Relaxed point defects in LaTiN2 (Pmmn)

Each is one defect in a periodic cell, named by the atoms that it adds and removes. Nearby atoms may have rearranged, and its site needn't be the most stable one. Unless it was free, the lattice is the bulk crystal's, which may come from another functional.

O in place of one N atom (La16N31OTi16), relaxed in r2SCAN:
64
Lattice="-7.0193 0 7.7796 7.0193 -8.1966 0 14.0387 -16.3933 15.5592" pbc="T T T"
Ti 4.424 -7.172 3.261
Ti 0.877 -3.076 3.257
N 7.897 -9.221 3.357
N 9.647 -11.276 4.342
N 2.644 -7.172 4.319
N -0.873 -3.08 4.342
Ti 6.162 -9.225 4.525
Ti 2.638 -5.128 4.521
La 7.897 -11.271 6.539
N 6.142 -9.232 6.505
La 0.877 -7.172 6.525
La 4.398 -7.172 6.542
N -0.875 -5.141 6.494
N 2.63 -5.141 6.494
La -2.632 -3.074 6.538
N -4.389 -1.007 6.494
La 9.654 -13.288 9.017
La 2.635 -9.252 9.017
La 6.142 -9.227 9.017
O 0.877 -7.172 9.025
La -0.88 -5.092 9.017
N 11.367 -15.369 9.066
N 4.387 -11.27 9.067
N 7.897 -11.243 9.054
Ti 11.369 -15.369 11.041
Ti 7.897 -11.268 11.037
N 7.897 -13.319 11.137
Ti 4.387 -11.27 11.051
Ti 0.877 -7.172 11.075
N 11.389 -13.32 11.231
N 4.369 -9.221 11.231
N -2.615 -5.123 11.231
N 13.15 -15.369 12.099
N 6.146 -11.264 12.122
N 9.612 -15.369 12.153
N -0.838 -7.172 12.153
Ti 13.156 -17.413 12.301
Ti 6.162 -13.316 12.304
Ti 9.632 -13.316 12.304
Ti 2.612 -9.225 12.304
La 14.916 -19.466 14.319
N 13.164 -17.4 14.274
La 7.897 -15.369 14.334
La 11.395 -15.369 14.321
N 6.142 -13.309 14.284
N 9.652 -13.309 14.284
La 4.387 -11.27 14.318
N 2.632 -9.232 14.284
N 18.465 -23.565 16.846
La 16.671 -21.511 16.797
N 11.406 -19.467 16.846
N 14.916 -19.495 16.834
La 9.652 -17.423 16.797
La 13.159 -17.449 16.797
La 6.142 -13.314 16.797
N 7.897 -15.369 16.862
Ti 11.406 -19.467 18.831
Ti 7.897 -15.369 18.814
N 14.916 -21.52 19.009
N 7.897 -17.414 19.009
N 11.424 -17.418 19.011
N 9.647 -19.461 19.902
Ti 13.156 -21.521 20.081
Ti 9.657 -17.413 20.081
